Relaxed structures from a DFT study of Al(acac) adsorbed on Rh(111)

They can include metastable forms and reference structures, such as a clean host or a free molecule. Learned potentials proposed many of the starting structures, and made any amorphous part.

A slab (AlC5H7O2Rh64), relaxed in rev-vdW-DF2 with the first 32 atoms held:
79
Lattice="10.7803 0 0 -5.3901 9.336 0 0 0 25" pbc="T T F"
Rh 0 1.556 6
Rh 2.695 1.556 6
Rh 5.39 1.556 6
Rh 8.085 1.556 6
Rh -1.347 3.89 6
Rh 1.347 3.89 6
Rh 4.043 3.89 6
Rh 6.738 3.89 6
Rh -2.695 6.224 6
Rh 0 6.224 6
Rh 2.695 6.224 6
Rh 5.39 6.224 6
Rh -4.043 8.558 6
Rh -1.348 8.558 6
Rh 1.348 8.558 6
Rh 4.043 8.558 6
Rh 1.347 0.778 8.2
Rh 4.043 0.778 8.2
Rh 6.738 0.778 8.2
Rh 9.433 0.778 8.2
Rh 0 3.112 8.2
Rh 2.695 3.112 8.2
Rh 5.39 3.112 8.2
Rh 8.085 3.112 8.2
Rh -1.347 5.446 8.2
Rh 1.347 5.446 8.2
Rh 4.043 5.446 8.2
Rh 6.738 5.446 8.2
Rh -2.695 7.78 8.2
Rh 0 7.78 8.2
Rh 2.695 7.78 8.2
Rh 5.39 7.78 8.2
Rh 2.689 0.003 10.369
Rh 5.386 0.008 10.373
Rh 8.077 0.006 10.371
Rh 10.774 0.003 10.367
Rh 1.342 2.338 10.367
Rh 4.043 2.337 10.362
Rh 6.729 2.339 10.367
Rh 9.424 2.339 10.368
Rh -0.01 4.671 10.371
Rh 2.692 4.675 10.362
Rh 5.387 4.67 10.387
Rh 8.076 4.673 10.369
Rh -1.357 7.001 10.373
Rh 1.341 7.006 10.372
Rh 4.033 7.002 10.359
Rh 6.737 7.001 10.36
Rh -0.008 1.561 12.534
Rh 2.683 1.56 12.534
Rh 5.381 1.554 12.538
Rh 8.077 1.558 12.541
Rh -1.352 3.896 12.541
Rh 1.337 3.894 12.535
Rh 3.995 3.882 12.544
Rh -2.699 6.233 12.538
Rh -0.011 6.228 12.539
Rh 2.675 6.237 12.54
Rh 5.37 6.275 12.538
Rh -4.052 8.567 12.535
Rh -1.357 8.563 12.536
Rh 1.338 8.565 12.539
Rh 4.033 8.565 12.535
Rh 6.77 3.869 12.6
Al 5.501 4.674 14.499
O 4.322 3.841 15.624
H 1.638 3.637 15.727
O 5.83 6.036 15.678
H 5.021 8.611 15.85
C 3.456 4.539 16.301
C 4.853 6.57 16.351
C 3.66 5.887 16.63
C 2.201 3.819 16.662
C 5.064 7.988 16.763
H 2.443 2.832 17.079
H 2.878 6.412 17.175
H 6.073 8.111 17.181
H 1.571 4.387 17.355
H 4.306 8.339 17.473

A slab (AlC5H7O2Rh64), relaxed in rev-vdW-DF2 with the first 32 atoms held:
79
Lattice="10.7803 0 0 -5.3901 9.336 0 0 0 25" pbc="T T F"
Rh 0 1.556 6
Rh 2.695 1.556 6
Rh 5.39 1.556 6
Rh 8.085 1.556 6
Rh -1.347 3.89 6
Rh 1.347 3.89 6
Rh 4.043 3.89 6
Rh 6.738 3.89 6
Rh -2.695 6.224 6
Rh 0 6.224 6
Rh 2.695 6.224 6
Rh 5.39 6.224 6
Rh -4.043 8.558 6
Rh -1.348 8.558 6
Rh 1.348 8.558 6
Rh 4.043 8.558 6
Rh 1.347 0.778 8.2
Rh 4.043 0.778 8.2
Rh 6.738 0.778 8.2
Rh 9.433 0.778 8.2
Rh 0 3.112 8.2
Rh 2.695 3.112 8.2
Rh 5.39 3.112 8.2
Rh 8.085 3.112 8.2
Rh -1.347 5.446 8.2
Rh 1.347 5.446 8.2
Rh 4.043 5.446 8.2
Rh 6.738 5.446 8.2
Rh -2.695 7.78 8.2
Rh 0 7.78 8.2
Rh 2.695 7.78 8.2
Rh 5.39 7.78 8.2
Rh -0.006 0.01 10.374
Rh 2.689 0.003 10.369
Rh 5.385 0.003 10.366
Rh 8.081 0.007 10.371
Rh -1.349 2.34 10.372
Rh 1.337 2.334 10.358
Rh 4.036 2.339 10.368
Rh 6.735 2.339 10.368
Rh -2.699 4.675 10.365
Rh -0.009 4.668 10.386
Rh 2.692 4.678 10.354
Rh 5.388 4.672 10.372
Rh -1.352 7 10.364
Rh 1.343 7 10.367
Rh 4.038 7.006 10.37
Rh 6.736 7.003 10.374
Rh -0.006 1.557 12.543
Rh 2.688 1.559 12.535
Rh 5.381 1.559 12.533
Rh 8.072 1.558 12.541
Rh 1.39 3.88 12.535
Rh 4.036 3.898 12.538
Rh 6.725 3.893 12.539
Rh -2.714 6.235 12.538
Rh 2.698 6.232 12.536
Rh 5.379 6.231 12.539
Rh -4.05 8.568 12.538
Rh -1.354 8.563 12.534
Rh 1.339 8.564 12.537
Rh 4.035 8.563 12.537
Rh -1.404 3.88 12.593
Rh -0.008 6.26 12.551
Al -0.027 4.422 14.504
O 0.072 5.896 15.584
H 1.718 8.037 15.679
O 0.719 3.314 15.755
H 3.158 2.213 16.112
C 1.137 6.109 16.303
C 1.726 3.72 16.47
C 1.415 7.538 16.62
C 1.99 5.076 16.716
C 2.622 2.64 16.979
H 0.494 8.035 16.954
H 2.872 5.334 17.3
H 2.02 1.827 17.409
H 2.212 7.661 17.362
H 3.352 3.006 17.709

A slab (AlC5H7O2Rh64), relaxed in rev-vdW-DF2 with the first 32 atoms held:
79
Lattice="10.7803 0 0 -5.3901 9.336 0 0 0 25" pbc="T T F"
Rh 0 1.556 6
Rh 2.695 1.556 6
Rh 5.39 1.556 6
Rh 8.085 1.556 6
Rh -1.347 3.89 6
Rh 1.347 3.89 6
Rh 4.043 3.89 6
Rh 6.738 3.89 6
Rh -2.695 6.224 6
Rh 0 6.224 6
Rh 2.695 6.224 6
Rh 5.39 6.224 6
Rh -4.043 8.558 6
Rh -1.348 8.558 6
Rh 1.348 8.558 6
Rh 4.043 8.558 6
Rh 1.347 0.778 8.2
Rh 4.043 0.778 8.2
Rh 6.738 0.778 8.2
Rh 9.433 0.778 8.2
Rh 0 3.112 8.2
Rh 2.695 3.112 8.2
Rh 5.39 3.112 8.2
Rh 8.085 3.112 8.2
Rh -1.347 5.446 8.2
Rh 1.347 5.446 8.2
Rh 4.043 5.446 8.2
Rh 6.738 5.446 8.2
Rh -2.695 7.78 8.2
Rh 0 7.78 8.2
Rh 2.695 7.78 8.2
Rh 5.39 7.78 8.2
Rh 2.69 0.004 10.37
Rh 5.388 0.001 10.374
Rh 1.344 2.341 10.371
Rh 4.037 2.344 10.374
Rh 6.732 2.337 10.369
Rh 9.428 2.337 10.366
Rh -0.003 4.673 10.368
Rh 2.694 4.674 10.372
Rh 5.38 4.668 10.357
Rh 8.079 4.673 10.367
Rh -4.046 7.012 10.354
Rh -1.349 7.006 10.372
Rh 1.344 7.008 10.365
Rh 4.034 7.002 10.387
Rh 2.69 9.334 10.363
Rh 5.386 9.334 10.367
Rh -0.008 1.563 12.537
Rh 2.688 1.561 12.537
Rh 5.383 1.566 12.537
Rh 8.079 1.561 12.534
Rh -1.357 3.893 12.533
Rh 1.334 3.892 12.541
Rh 4.036 3.891 12.543
Rh 6.731 3.893 12.535
Rh -2.701 6.232 12.537
Rh -0.012 6.227 12.54
Rh 5.433 6.214 12.533
Rh -4.04 8.566 12.537
Rh -1.359 8.564 12.539
Rh 1.329 8.569 12.538
Rh 2.641 6.213 12.596
Rh 4.035 8.595 12.55
Al 4.019 6.769 14.504
H 0.274 1.106 15.636
O 4.088 8.248 15.581
O 4.82 5.688 15.746
H 7.309 4.677 16.041
C 5.161 8.497 16.277
C 5.83 6.128 16.435
C 0.01 0.599 16.585
C 6.056 7.493 16.672
H 9.86 1.067 16.939
C 6.776 5.081 16.921
H -3.837 7.781 17.234
H 0.819 0.75 17.308
H 6.215 4.246 17.363
H 7.509 5.474 17.635

A slab (AlC5H7O2Rh64), relaxed in rev-vdW-DF2 with the first 32 atoms held:
79
Lattice="10.7803 0 0 -5.3901 9.336 0 0 0 25" pbc="T T F"
Rh 0 1.556 6
Rh 2.695 1.556 6
Rh 5.39 1.556 6
Rh 8.085 1.556 6
Rh -1.347 3.89 6
Rh 1.347 3.89 6
Rh 4.043 3.89 6
Rh 6.738 3.89 6
Rh -2.695 6.224 6
Rh 0 6.224 6
Rh 2.695 6.224 6
Rh 5.39 6.224 6
Rh -4.043 8.558 6
Rh -1.348 8.558 6
Rh 1.348 8.558 6
Rh 4.043 8.558 6
Rh 1.347 0.778 8.2
Rh 4.043 0.778 8.2
Rh 6.738 0.778 8.2
Rh 9.433 0.778 8.2
Rh 0 3.112 8.2
Rh 2.695 3.112 8.2
Rh 5.39 3.112 8.2
Rh 8.085 3.112 8.2
Rh -1.347 5.446 8.2
Rh 1.347 5.446 8.2
Rh 4.043 5.446 8.2
Rh 6.738 5.446 8.2
Rh -2.695 7.78 8.2
Rh 0 7.78 8.2
Rh 2.695 7.78 8.2
Rh 5.39 7.78 8.2
Rh -0.004 0.007 10.371
Rh 2.689 0.01 10.374
Rh 5.384 0.003 10.369
Rh 8.08 0.003 10.367
Rh -1.351 2.339 10.368
Rh 1.347 2.34 10.372
Rh 4.032 2.334 10.358
Rh 6.731 2.339 10.367
Rh -2.697 4.672 10.373
Rh -0.005 4.675 10.364
Rh 2.687 4.668 10.386
Rh 5.388 4.678 10.353
Rh -1.349 7.003 10.374
Rh 1.344 6.999 10.365
Rh 4.038 6.999 10.368
Rh 6.733 7.006 10.37
Rh -0.014 1.557 12.541
Rh 2.689 1.557 12.543
Rh 5.383 1.558 12.535
Rh 8.076 1.559 12.532
Rh -1.361 3.893 12.539
Rh 4.086 3.88 12.533
Rh 6.731 3.897 12.538
Rh -2.707 6.231 12.539
Rh -0.019 6.235 12.538
Rh 5.393 6.231 12.535
Rh -4.05 8.562 12.537
Rh -1.355 8.568 12.538
Rh 1.341 8.562 12.535
Rh 4.034 8.563 12.537
Rh 1.29 3.881 12.591
Rh 2.687 6.256 12.554
Al 2.673 4.38 14.505
O 2.847 5.837 15.598
O 3.356 3.222 15.749
H 4.606 7.885 15.703
H 5.736 1.992 16.088
C 3.924 5.986 16.315
C 4.385 3.568 16.463
C 4.28 7.396 16.642
C 4.721 4.906 16.718
C 5.223 2.439 16.96
H 3.388 7.939 16.983
H 5.617 5.112 17.301
H 4.581 1.654 17.385
H 5.084 7.47 17.382
H 5.973 2.759 17.692

A slab (AlC5H7O2Rh64), relaxed in rev-vdW-DF2 with the first 32 atoms held:
79
Lattice="10.7803 0 0 -5.3901 9.336 0 0 0 25" pbc="T T F"
Rh 0 1.556 6
Rh 2.695 1.556 6
Rh 5.39 1.556 6
Rh 8.085 1.556 6
Rh -1.347 3.89 6
Rh 1.347 3.89 6
Rh 4.043 3.89 6
Rh 6.738 3.89 6
Rh -2.695 6.224 6
Rh 0 6.224 6
Rh 2.695 6.224 6
Rh 5.39 6.224 6
Rh -4.043 8.558 6
Rh -1.348 8.558 6
Rh 1.348 8.558 6
Rh 4.043 8.558 6
Rh 1.347 0.778 8.2
Rh 4.043 0.778 8.2
Rh 6.738 0.778 8.2
Rh 9.433 0.778 8.2
Rh 0 3.112 8.2
Rh 2.695 3.112 8.2
Rh 5.39 3.112 8.2
Rh 8.085 3.112 8.2
Rh -1.347 5.446 8.2
Rh 1.347 5.446 8.2
Rh 4.043 5.446 8.2
Rh 6.738 5.446 8.2
Rh -2.695 7.78 8.2
Rh 0 7.78 8.2
Rh 2.695 7.78 8.2
Rh 5.39 7.78 8.2
Rh 0.002 4.676 10.342
Rh 5.386 4.679 10.337
Rh -0.004 0.014 10.377
Rh 2.684 0.001 10.368
Rh 5.381 0.001 10.365
Rh 8.085 0.013 10.38
Rh 1.326 2.328 10.376
Rh 4.035 2.335 10.367
Rh 6.751 2.334 10.39
Rh 9.426 2.321 10.373
Rh -2.692 4.665 10.391
Rh 2.692 4.671 10.357
Rh -4.043 7.005 10.378
Rh -1.368 6.995 10.383
Rh 1.341 7.011 10.363
Rh 4.052 7.016 10.373
Rh 2.676 1.554 12.532
Rh 5.343 1.55 12.531
Rh -1.26 3.893 12.478
Rh 1.387 3.915 12.509
Rh 4.035 3.898 12.524
Rh 6.661 3.88 12.515
Rh 0.017 6.248 12.527
Rh 2.694 6.233 12.531
Rh 5.376 6.231 12.537
Rh -4.05 8.568 12.547
Rh -1.369 8.555 12.538
Rh 1.332 8.555 12.521
Rh 4.037 8.551 12.526
Rh 8.032 1.532 12.687
Rh -0.036 1.593 12.717
Rh -2.707 6.236 12.676
Al 8.116 4.437 14.449
O -0.981 3.641 14.602
C -0.745 2.248 14.66
C 8.779 1.461 14.779
H 8.937 0.395 14.982
C 7.564 1.97 15.332
H 1.264 2.501 15.422
H 5.519 1.351 15.465
H 1.304 9.333 15.536
H 0.595 0.859 15.647
O 7.328 3.242 15.568
C 0.354 1.931 15.655
C 6.507 1.036 15.836
H 0.013 2.212 16.67
H 6.479 1.106 16.937
